Relaxed structures from a DFT study of these cases:
- N on O's site near the interface of amorphous HfO2 on amorphous InGaZn4O7
- N on O's site with added H near the interface of amorphous HfO2 on amorphous InGaZn4O7

They can include metastable forms and reference structures, such as a clean host or a free molecule. Learned potentials proposed many of the starting structures, and made any amorphous part.

A periodic cell (Ga11HHf40In11NO156Zn44, charge +2), relaxed in r2SCAN:
264
Lattice="11 0 0 0 11 0 0 0 26.5684" pbc="T T T"
O 4.376 8.583 0.163
O 10.922 7.103 0.556
O 2.906 6.435 0.712
In 1.405 2.515 0.844
O 9.683 9.486 0.875
O 6.721 8.93 0.977
Zn 7.313 7.079 1.126
Zn 0.135 10.757 1.057
O 6.165 5.509 1.322
O 1.874 9.95 1.427
Zn 5.888 1.794 1.474
O 1.173 4.465 1.487
Zn 2.867 8.338 1.502
O 5.186 10.973 1.515
In 7.959 10.478 1.637
O 10.833 1.54 2.033
Zn 4.408 5.923 2.008
Zn 3.328 0.058 2.109
Zn 10.111 7.945 2.182
O 7.77 1.428 2.34
O 2.616 1.868 2.438
O 5.327 3.276 2.568
Zn 5.501 9.082 2.596
O 8.867 4.098 2.695
Zn 6.91 4.331 2.72
Ga 9.285 2.335 2.822
O 8.392 7.231 2.755
O 4.226 7.691 2.914
Zn 1.497 5.474 3.009
O 3.328 5.314 3.633
O 0.09 6.585 3.595
O 7.027 9.918 3.6
Zn 1.018 1.717 3.674
In 3.716 3.12 3.819
O 10.229 9.201 3.911
O 4.025 10.52 3.948
In 9.024 5.736 4.098
Zn 5.807 0.227 4.381
O 9.989 1.893 4.544
O 2.196 8.325 4.542
O 7.076 4.884 4.623
Zn 8.234 8.819 4.64
Ga 3.574 6.963 4.682
Ga 0.396 8.005 4.748
Zn 10.22 10.949 4.816
O 1.3 0.22 5.036
O 5.129 2.024 5.017
O 1.931 2.99 4.954
Ga 2.76 10.006 5.128
Zn 6.424 3.348 5.505
O 8.259 7.199 5.676
O 5.049 7.343 5.724
O 10.094 5.019 5.785
Zn 1.103 4.646 5.899
Zn 9.578 3.144 6.106
Zn 6.54 6.132 6.122
O 8.845 10.332 6.066
O 2.425 6.086 6.213
Ga 1.308 1.589 6.45
O 5.994 10.822 6.391
O 0.119 7.945 6.556
O 7.803 2.413 6.729
Zn 5.361 8.959 6.738
Zn 4.704 1.319 6.765
Ga 7.672 0.48 6.911
O 5.364 4.504 6.875
O 3.317 9.48 6.853
O 0.401 3.127 7.016
O 2.878 1.157 7.347
In 9.493 6.613 7.319
H 10.14 1.039 7.379
Zn 10.365 9.623 7.403
N 10.997 0.508 7.539
Zn 3.724 5.31 7.495
Zn 2.014 7.716 7.526
O 7.643 5.543 7.958
O 6.373 8.348 8.341
In 6.604 3.675 8.432
Ga 2.705 10.523 8.405
O 5.244 2.045 8.505
O 7.729 0.301 8.728
O 10.695 5.64 8.742
O 9.441 8.44 8.728
O 1.396 9.229 8.722
Zn 0.643 3.953 8.775
O 3.468 6.953 8.827
O 2.629 4.193 8.891
Zn 3.332 2.399 9.202
Ga 0.274 0.994 9.366
Zn 4.655 8.387 9.435
Zn 5.783 0.566 9.607
In 6.761 6.493 9.604
O 4.213 10.282 9.561
O 2.075 0.828 9.79
In 7.753 9.376 9.771
O 10.694 2.644 9.853
O 5.359 4.935 10.019
In 10.979 9.012 10.303
Zn 8.323 1.388 10.412
O 7.39 3.15 10.41
In 3.302 5.556 10.446
O 10.155 10.953 10.38
Ga 10.3 5.986 10.478
O 8.443 6.165 10.884
O 6.056 8.038 10.851
O 4.084 2.138 11.048
O 0.586 7.175 11.038
O 6.938 0.016 11.074
Zn 5.595 3.393 11.361
In 3.336 0.024 11.483
O 8.969 8.912 11.49
Zn 8.447 4.303 11.631
O 10.441 4.609 11.727
Zn 10.789 2.663 11.785
O 1.608 9.833 11.906
O 2.312 4.619 12.081
O 3.721 6.927 12.093
Zn 2.073 7.989 12.172
Zn 9.456 10.673 12.233
O 9.097 1.636 12.296
Zn 2.762 2.697 12.407
Zn 8.31 7.436 12.54
Ga 5.18 7.986 12.561
O 4.727 9.792 12.58
Zn 6.423 10.807 12.918
O 1.033 1.861 12.992
Zn 0.591 5.462 13.077
O 5.158 4.04 13.166
O 6.553 7.061 13.413
O 3.687 0.963 13.453
O 8.196 4.136 13.561
Zn 3.51 5.157 13.607
Zn 1.065 10.906 13.683
O 6.545 1.637 13.773
O 1.39 7.144 13.769
Ga 8.275 2.303 13.853
O 9.543 6.698 13.881
O 10.226 10.011 13.878
Zn 6.499 5.12 13.961
Zn 10.744 8.154 14.306
O 7.168 9.61 14.276
O 2.973 3.227 14.395
O 10.949 4.298 14.645
Zn 4.089 10.284 14.561
Hf 4.825 2.266 14.685
O 4.518 8.251 14.707
O 2.193 9.761 14.874
Hf 1.149 2.721 15
O 9.312 1.55 15.178
Hf 9.286 5.284 15.33
O 3.118 5.787 15.43
Hf 2.578 7.743 15.405
Hf 8.745 10.358 15.359
Hf 6.519 7.865 15.516
O 0.975 0.889 15.625
O 7.266 5.916 15.612
O 4.768 0.687 15.989
O 5.121 3.779 16.041
O 0.636 7.992 16.14
O 8.472 8.371 16.108
O 8.208 3.786 16.237
O 7.531 0.481 16.54
O 10.232 10.037 16.642
O 1.863 3.335 16.825
Hf 1.306 10.286 16.864
O 5.364 6.558 17.012
O 5.874 9.101 17.007
Hf 3.406 4.668 17.119
O 9.82 6.034 17.127
Hf 8.739 2.082 17.204
O 2.896 8.77 17.184
Hf 6.606 4.725 17.371
Hf 10.086 8.041 17.452
Hf 5.839 0.065 17.653
O 1.948 0.692 18.098
O 10.256 3.513 18.073
Hf 4.466 7.923 18.184
O 10.145 1.035 18.311
O 7.238 2.848 18.315
O 2.972 6.228 18.347
Hf 0.918 2.304 18.525
O 4.889 4.262 18.507
O 0.326 9.378 18.641
O 7.686 5.821 18.759
O 8.751 8.636 18.93
O 7.478 0.248 19.005
O 4.721 9.873 18.965
O 5.087 1.481 19.211
Hf 9.57 5.105 19.195
O 2.305 3.783 19.261
O 0.277 6.819 19.346
Hf 9.346 10.581 19.563
O 5.613 7.398 19.837
Hf 4.178 3.214 20.086
Hf 1.837 5.656 20.107
Hf 7.189 1.962 20.276
Hf 7.645 7.644 20.287
O 8.633 3.613 20.374
Hf 1.053 8.748 20.371
O 0.614 1.971 20.526
O 2.383 10.286 20.576
Hf 4.345 10.949 20.561
O 2.727 7.551 20.672
O 8.958 1.101 20.843
O 10.93 4.652 20.757
O 8.956 6.367 20.978
O 5.894 3.375 21.117
O 10.86 10.315 21.058
O 3.322 1.647 21.19
O 3.592 5 21.211
O 8.33 9.492 21.296
O 6.156 0.498 21.434
Hf 9.991 2.716 21.568
Hf 4.677 7.34 21.673
Hf 1.572 0.692 21.843
O 4.7 9.41 21.894
O 10.955 7.956 22.072
O 6.698 7.946 22.163
O 1.398 5.903 22.337
Hf 10.223 5.88 22.486
O 7.888 2.514 22.709
O 5.774 5.846 22.655
Hf 6.594 9.999 22.692
Hf 9.882 9.821 22.849
O 10.83 1.128 22.959
O 1.744 3.234 22.974
Hf 6.523 4.016 22.963
O 1.626 9.707 23.03
O 10.317 3.908 23.211
Hf 2.965 4.672 23.156
O 3.575 7.216 23.387
O 8.284 5.421 23.512
Hf 1.551 7.692 23.457
O 4.621 3.452 23.643
O 8.278 10.839 23.574
O 2.356 0.972 23.803
O 8.846 8.199 23.768
Hf 7.091 7.053 24.104
O 5.725 0.59 24.25
Hf 0.552 2.434 24.482
O 10.973 6.693 24.5
O 6.064 8.87 24.512
Hf 7.731 1.429 24.676
O 10.766 9.649 24.752
Hf 4.048 1.851 24.856
Zn 9.114 4.065 24.855
O 2.463 5.623 24.896
O 7.157 3.515 24.995
Hf 1.829 10.4 25.032
O 9.523 2.101 25.122
O 5.584 6.085 25.272
O 2.149 8.376 25.287
Hf 3.883 7.114 25.515
O 2.407 2.873 25.615
O 10.98 4.061 25.734
Hf 9.833 8.082 25.654
O 3.664 0.003 25.776
O 8.141 7.024 25.929
O 0.786 0.863 26.049
Hf 5.552 10.145 26.078
O 7.304 0.308 26.327
Zn 5.91 4.388 26.272
O 5.152 2.584 26.391
Hf 1.041 5.63 26.377

A periodic cell (Ga11HHf40In11NO156Zn44, charge +2), relaxed in r2SCAN:
264
Lattice="11 0 0 0 11 0 0 0 26.5684" pbc="T T T"
O 4.402 8.609 0.131
O 10.951 7.104 0.542
O 2.952 6.476 0.659
In 1.452 2.517 0.843
O 9.722 9.474 0.902
O 6.753 8.959 0.955
Zn 0.151 10.78 1.04
Zn 7.32 7.106 1.103
O 6.173 5.542 1.307
Zn 5.926 1.79 1.426
O 1.88 9.972 1.423
O 1.282 4.478 1.471
Zn 2.868 8.364 1.452
O 5.183 10.984 1.51
In 7.998 10.501 1.594
O 10.854 1.562 2.009
Zn 4.427 6.027 1.967
Zn 3.328 0.069 2.131
Zn 10.178 7.889 2.173
O 7.798 1.439 2.297
O 2.637 1.863 2.454
Zn 5.506 9.172 2.543
O 5.406 3.237 2.562
O 8.892 4.13 2.658
Zn 6.923 4.374 2.697
Ga 9.3 2.368 2.754
O 8.419 7.224 2.765
O 4.235 7.8 2.879
Zn 1.473 5.192 3.209
O 3.464 5.417 3.593
O 0.105 6.53 3.623
O 7.066 9.964 3.597
Zn 0.994 1.86 3.703
In 3.729 3.227 3.719
O 10.211 9.166 3.966
O 4.027 10.548 3.977
In 9.059 5.681 4.127
Zn 8.154 8.57 4.327
Zn 5.799 0.262 4.381
O 1.717 3.548 4.412
O 9.969 1.9 4.485
O 7.076 4.913 4.605
Ga 3.623 7.029 4.621
O 2.187 8.354 4.56
Zn 10.159 10.956 4.629
Ga 0.403 7.954 4.771
O 1.315 0.316 5.022
O 5.031 2.081 5.012
Ga 2.751 10.033 5.138
Zn 6.349 3.406 5.477
O 8.291 7.201 5.658
O 5.071 7.418 5.702
Zn 1.067 4.688 5.913
O 10.061 4.96 5.859
Zn 9.582 3.063 6.101
Zn 6.531 6.167 6.111
O 2.45 6.075 6.219
O 8.971 10.782 6.212
O 5.985 10.88 6.382
Ga 1.167 1.315 6.631
O 0.168 7.805 6.582
Zn 4.646 1.361 6.757
O 7.737 2.533 6.763
Zn 5.373 9.003 6.758
H 9.727 0.072 6.867
O 0.486 3.001 6.901
O 5.35 4.518 6.872
O 3.267 9.488 6.882
Ga 7.556 0.657 7.008
In 9.461 6.564 7.337
O 2.853 1.149 7.4
Zn 3.706 5.257 7.492
Zn 2.115 7.641 7.518
N 0.026 0.251 7.652
Zn 10.72 9.36 7.661
O 7.602 5.578 7.966
In 6.57 3.695 8.436
O 6.376 8.399 8.362
O 5.236 2.029 8.503
Ga 2.656 10.488 8.464
Zn 0.629 3.861 8.71
O 10.673 5.54 8.732
O 7.686 0.333 8.787
O 3.511 6.925 8.845
O 9.467 8.344 8.804
O 1.429 9.08 8.84
O 2.603 4.158 8.88
Zn 3.295 2.358 9.209
Ga 0.177 0.916 9.396
Zn 4.664 8.386 9.463
In 6.749 6.494 9.631
O 4.177 10.265 9.597
Zn 5.726 0.571 9.673
O 2.009 0.774 9.836
O 10.657 2.596 9.822
In 7.777 9.385 9.78
O 5.34 4.923 10.021
O 7.354 3.158 10.421
In 3.281 5.524 10.444
O 10.103 10.883 10.449
Zn 8.252 1.399 10.46
Ga 10.288 5.919 10.459
In 10.966 8.962 10.49
O 8.438 6.135 10.891
O 6.048 8.021 10.874
O 4.072 2.104 11.036
O 0.574 7.08 11.092
O 6.91 10.989 11.115
Zn 5.565 3.386 11.366
O 8.933 8.878 11.536
In 3.292 10.994 11.519
Zn 8.422 4.284 11.655
O 10.417 4.553 11.724
Zn 10.774 2.624 11.77
O 1.577 9.763 11.939
O 2.29 4.59 12.07
O 3.727 6.874 12.115
Zn 2.098 7.932 12.209
O 9.067 1.632 12.311
Zn 9.357 10.662 12.283
Zn 2.746 2.674 12.403
Zn 8.29 7.384 12.559
Ga 5.169 7.961 12.584
O 4.688 9.756 12.592
O 1.018 1.823 12.98
Zn 6.373 10.789 12.954
Zn 0.551 5.458 13.064
O 5.135 4.019 13.169
O 6.539 7.032 13.434
O 3.679 0.946 13.454
O 8.172 4.124 13.579
Zn 3.483 5.142 13.603
Zn 1.027 10.884 13.713
O 6.528 1.625 13.791
O 1.382 7.116 13.798
Ga 8.257 2.293 13.884
O 9.55 6.669 13.881
O 10.2 9.986 13.889
Zn 6.47 5.092 13.989
Zn 10.735 8.132 14.332
O 7.148 9.593 14.29
O 2.95 3.213 14.389
O 10.931 4.275 14.638
Zn 4.066 10.268 14.589
Hf 4.803 2.254 14.688
O 4.506 8.227 14.723
O 2.174 9.734 14.882
Hf 1.131 2.703 14.99
O 9.311 1.533 15.188
Hf 9.277 5.261 15.338
O 3.112 5.764 15.433
Hf 2.574 7.719 15.43
Hf 8.728 10.333 15.378
Hf 6.506 7.847 15.533
O 0.969 0.868 15.62
O 7.261 5.899 15.623
O 4.745 0.68 16.001
O 5.111 3.769 16.041
O 8.467 8.348 16.113
O 8.198 3.762 16.237
O 0.632 7.977 16.16
O 7.512 0.48 16.531
O 10.223 10.019 16.652
O 1.844 3.318 16.813
Hf 1.298 10.275 16.872
O 5.366 6.566 17.015
O 5.868 9.103 17.013
Hf 3.393 4.646 17.119
O 9.816 6.018 17.128
Hf 8.727 2.065 17.219
O 2.891 8.776 17.196
Hf 6.603 4.723 17.38
Hf 10.087 8.024 17.47
Hf 5.83 0.069 17.655
O 1.948 0.687 18.093
O 10.248 3.504 18.077
Hf 4.463 7.927 18.192
O 10.157 1.028 18.303
O 7.24 2.865 18.329
O 2.963 6.228 18.321
Hf 0.917 2.302 18.516
O 4.887 4.269 18.503
O 0.323 9.379 18.65
O 7.687 5.826 18.758
O 8.743 8.648 18.925
O 7.495 0.279 18.989
O 4.725 9.877 18.974
O 5.089 1.486 19.208
O 2.312 3.791 19.234
Hf 9.571 5.104 19.191
O 0.269 6.819 19.323
Hf 9.352 10.585 19.564
O 5.623 7.402 19.829
Hf 4.181 3.223 20.084
Hf 1.841 5.666 20.085
Hf 7.199 1.977 20.284
Hf 7.652 7.647 20.28
O 8.637 3.628 20.386
Hf 1.066 8.765 20.374
O 0.625 1.984 20.52
O 2.746 7.562 20.63
O 2.393 10.299 20.58
Hf 4.354 10.962 20.564
O 10.942 4.657 20.747
O 8.972 1.117 20.837
O 8.967 6.376 20.968
O 5.897 3.39 21.112
O 10.871 10.335 21.054
O 3.329 1.661 21.188
O 3.587 5.003 21.194
O 8.344 9.507 21.291
O 6.169 0.507 21.426
Hf 10.006 2.729 21.565
Hf 4.687 7.36 21.663
Hf 1.578 0.709 21.84
O 4.714 9.425 21.893
O 10.962 7.969 22.059
O 6.712 7.959 22.152
O 1.406 5.922 22.317
Hf 10.232 5.889 22.475
O 5.776 5.863 22.638
O 7.883 2.522 22.7
Hf 6.617 10.01 22.682
Hf 9.903 9.841 22.85
O 10.837 1.145 22.959
O 1.744 3.243 22.962
Hf 6.531 4.039 22.956
O 1.604 9.721 23.023
Hf 2.964 4.681 23.141
O 10.32 3.923 23.207
O 3.576 7.245 23.362
O 8.291 5.439 23.496
Hf 1.55 7.7 23.455
O 4.628 3.473 23.63
O 8.293 10.859 23.566
O 2.375 0.981 23.788
O 8.855 8.224 23.765
Hf 7.109 7.068 24.093
O 5.736 0.605 24.238
Hf 0.556 2.462 24.485
O 10.976 6.712 24.478
O 6.077 8.885 24.498
Hf 7.745 1.459 24.653
Hf 4.059 1.868 24.836
O 10.767 9.673 24.764
Zn 9.129 4.099 24.867
O 2.47 5.654 24.867
O 7.169 3.541 24.986
Hf 1.838 10.42 25.02
O 9.531 2.123 25.123
O 5.603 6.102 25.253
O 2.16 8.401 25.275
Hf 3.908 7.145 25.478
O 2.418 2.895 25.595
Hf 9.855 8.084 25.641
O 10.995 4.089 25.733
O 3.674 0.024 25.766
O 8.167 7.025 25.92
O 0.802 0.885 26.038
Hf 5.563 10.169 26.054
O 7.306 0.344 26.313
Zn 5.915 4.407 26.265
O 5.156 2.603 26.373
Hf 1.094 5.634 26.4

A periodic cell (Ga11HHf40In11NO156Zn44, charge +2), relaxed in r2SCAN:
264
Lattice="11 0 0 0 11 0 0 0 26.5684" pbc="T T T"
O 4.41 8.63 0.066
O 2.965 6.475 0.632
O 10.953 7.141 0.576
In 1.431 2.582 0.835
O 6.74 8.979 0.925
O 9.697 9.507 0.92
Zn 0.102 10.833 1
Zn 7.305 7.126 1.122
O 6.149 5.555 1.322
Zn 2.849 8.396 1.324
O 1.873 10.017 1.259
O 5.173 0.028 1.466
Zn 5.817 1.865 1.472
O 1.293 4.535 1.498
In 7.961 10.536 1.584
O 10.793 1.62 1.949
Zn 4.357 5.936 1.963
Zn 3.299 0.108 2.056
O 7.698 1.501 2.229
Zn 10.167 7.942 2.218
O 2.564 1.876 2.473
Zn 5.493 9.218 2.489
O 5.235 3.33 2.581
Ga 9.222 2.39 2.681
O 8.818 4.157 2.662
Zn 6.838 4.367 2.737
O 8.393 7.28 2.784
O 4.221 7.819 2.767
Zn 1.407 5.194 3.275
O 7.052 9.987 3.565
Zn 0.884 1.857 3.671
O 3.39 5.472 3.687
O 0.068 6.526 3.695
In 3.612 3.206 3.83
O 3.998 10.496 3.877
O 10.269 9.154 3.962
In 8.977 5.727 4.119
Zn 5.769 0.257 4.354
O 9.837 1.855 4.404
Zn 8.185 8.68 4.427
O 1.574 3.53 4.469
Ga 3.701 7.182 4.462
O 7.026 4.84 4.652
O 2.208 8.343 4.74
Zn 10.134 10.939 4.721
Ga 0.399 7.931 4.852
O 1.267 0.349 4.991
O 4.957 2.009 4.997
Ga 2.728 10.101 5.099
Zn 6.222 3.344 5.524
O 8.181 7.196 5.664
O 4.994 7.442 5.717
Zn 9.286 3.059 5.874
O 9.914 4.91 5.865
Zn 0.854 4.546 6.008
Zn 6.453 6.144 6.096
O 8.968 10.465 6.179
O 6.038 10.847 6.329
O 2.093 5.814 6.631
O 10.999 7.856 6.628
Ga 1.257 1.252 6.659
O 7.655 2.407 6.736
Zn 4.51 1.118 6.752
Zn 5.366 9.035 6.755
O 3.438 10.09 6.837
Ga 7.67 0.5 6.949
O 0.049 2.727 6.912
O 5.358 4.535 6.927
O 2.833 1.979 7.155
In 9.385 6.569 7.327
Zn 10.255 9.581 7.408
Zn 3.665 5.176 7.528
H 10.717 2.653 7.836
N 0.644 10.92 7.808
Zn 1.592 7.143 7.938
O 7.668 5.475 8.024
O 6.341 8.319 8.323
In 6.574 3.592 8.442
O 5.242 1.921 8.472
Ga 2.422 10.226 8.481
O 7.713 0.225 8.754
O 10.839 5.737 8.764
O 9.399 8.379 8.792
O 3.62 6.747 8.898
Zn 3.357 2.294 9.134
Zn 0.815 4.106 9.149
O 2.687 4.13 9.094
O 1.622 8.665 9.119
Ga 0.357 0.86 9.417
Zn 4.59 8.308 9.418
Zn 5.704 0.437 9.574
O 10.774 2.576 9.647
In 6.709 6.443 9.591
O 4.139 10.163 9.554
O 2.174 0.764 9.827
In 7.681 9.307 9.802
O 5.455 4.818 10.097
Zn 8.243 1.277 10.43
O 7.419 3.057 10.396
In 10.92 8.95 10.372
O 10.176 10.934 10.442
Ga 10.213 6.007 10.482
In 3.467 5.47 10.565
O 6.044 7.989 10.845
O 8.395 6.13 10.899
O 4.104 2.104 11.044
O 6.853 10.96 11.08
O 0.402 7.134 11.278
Zn 5.651 3.265 11.412
O 8.917 8.912 11.518
In 3.365 10.954 11.482
Zn 8.432 4.245 11.599
O 10.452 4.505 11.581
Zn 10.748 2.572 11.703
O 1.601 9.802 11.934
O 2.304 4.588 12.116
O 3.729 6.898 12.155
Zn 2.071 7.954 12.176
O 9.079 1.601 12.283
Zn 9.442 10.645 12.282
Zn 2.761 2.649 12.389
Zn 8.308 7.415 12.561
Ga 5.195 7.955 12.569
O 4.735 9.746 12.614
O 1.017 1.831 12.93
Zn 6.419 10.788 12.946
Zn 0.572 5.451 12.999
O 5.156 4.011 13.178
O 3.714 0.932 13.429
O 6.561 7.043 13.429
O 8.204 4.115 13.527
Zn 3.482 5.106 13.659
Zn 1.082 10.866 13.67
O 6.552 1.634 13.758
O 1.423 7.107 13.8
Ga 8.288 2.289 13.865
Zn 6.507 5.099 13.949
O 9.561 6.661 13.86
O 10.238 9.969 13.898
Zn 10.77 8.108 14.3
O 7.186 9.595 14.284
O 2.964 3.178 14.39
O 10.944 4.271 14.577
Zn 4.104 10.26 14.569
Hf 4.827 2.256 14.684
O 4.537 8.235 14.748
O 2.223 9.732 14.873
Hf 1.13 2.688 14.962
O 9.347 1.536 15.169
Hf 9.301 5.253 15.311
Hf 2.6 7.715 15.42
Hf 8.765 10.329 15.375
O 3.132 5.757 15.464
Hf 6.539 7.846 15.535
O 0.996 0.847 15.577
O 7.282 5.89 15.598
O 4.777 0.669 15.978
O 5.112 3.754 16.053
O 0.655 8.002 16.145
O 8.501 8.345 16.107
O 8.211 3.754 16.205
O 7.538 0.487 16.513
O 10.243 10.027 16.674
O 1.827 3.311 16.791
Hf 1.325 10.272 16.853
O 5.412 6.58 17.013
O 5.908 9.11 17.019
Hf 3.39 4.624 17.14
O 9.846 6.011 17.095
Hf 8.742 2.07 17.207
O 2.913 8.775 17.191
Hf 6.619 4.731 17.362
Hf 10.124 8.012 17.471
Hf 5.857 0.073 17.648
O 1.962 0.688 18.078
O 10.258 3.503 18.068
Hf 4.489 7.937 18.18
O 10.178 1.032 18.293
O 7.263 2.879 18.317
O 2.984 6.231 18.321
Hf 0.931 2.299 18.506
O 4.911 4.284 18.505
O 7.716 5.837 18.738
O 0.365 9.367 18.652
O 8.771 8.654 18.913
O 7.518 0.292 18.976
O 4.737 9.89 18.964
O 5.107 1.499 19.198
O 2.338 3.801 19.198
Hf 9.598 5.112 19.177
O 0.262 6.796 19.285
Hf 9.371 10.589 19.562
O 5.639 7.408 19.821
Hf 4.203 3.234 20.082
Hf 1.854 5.678 20.07
Hf 7.222 1.995 20.276
Hf 7.673 7.649 20.261
O 8.658 3.643 20.376
Hf 1.095 8.793 20.386
O 0.646 1.995 20.514
O 2.756 7.566 20.623
O 2.416 10.313 20.611
Hf 4.378 10.978 20.558
O 10.962 4.662 20.744
O 8.994 1.135 20.821
O 8.985 6.38 20.958
O 5.917 3.407 21.104
O 10.889 10.352 21.055
O 3.354 1.675 21.189
O 3.584 4.997 21.192
O 8.367 9.517 21.276
O 6.195 0.522 21.412
Hf 10.025 2.747 21.561
Hf 4.708 7.375 21.657
Hf 1.597 0.737 21.856
O 4.75 9.434 21.874
O 6.743 7.958 22.133
O 10.976 7.976 22.058
O 1.413 5.932 22.317
Hf 10.241 5.903 22.47
O 5.781 5.88 22.635
Hf 6.665 10.009 22.647
O 7.899 2.546 22.684
O 1.745 3.224 22.935
Hf 9.948 9.859 22.87
O 10.844 1.161 22.957
Hf 6.539 4.057 22.952
Hf 2.95 4.672 23.131
O 1.567 9.735 23.054
O 10.335 3.943 23.209
O 3.59 7.291 23.357
O 8.305 5.46 23.491
Hf 1.556 7.704 23.469
O 8.321 10.884 23.533
O 4.632 3.491 23.619
O 2.38 0.985 23.805
O 8.875 8.25 23.774
Hf 7.135 7.089 24.092
O 5.747 0.646 24.232
Hf 0.559 2.476 24.486
O 10.976 6.732 24.499
O 6.111 8.912 24.461
Hf 7.759 1.47 24.634
Hf 4.066 1.89 24.834
O 2.459 5.68 24.841
O 10.758 9.712 24.808
Zn 9.139 4.119 24.866
O 7.176 3.555 24.976
O 9.539 2.151 25.121
Hf 1.845 10.432 25.067
O 5.628 6.116 25.245
O 2.149 8.398 25.292
Hf 3.929 7.142 25.448
O 2.425 2.93 25.585
Hf 9.852 8.112 25.67
O 3.692 0.052 25.759
O 0.01 4.107 25.753
O 8.167 7.045 25.932
O 0.805 0.933 26.031
Hf 5.586 10.194 26.013
O 7.349 0.317 26.26
Zn 5.943 4.431 26.262
O 5.15 2.643 26.377
Hf 1.092 5.676 26.402
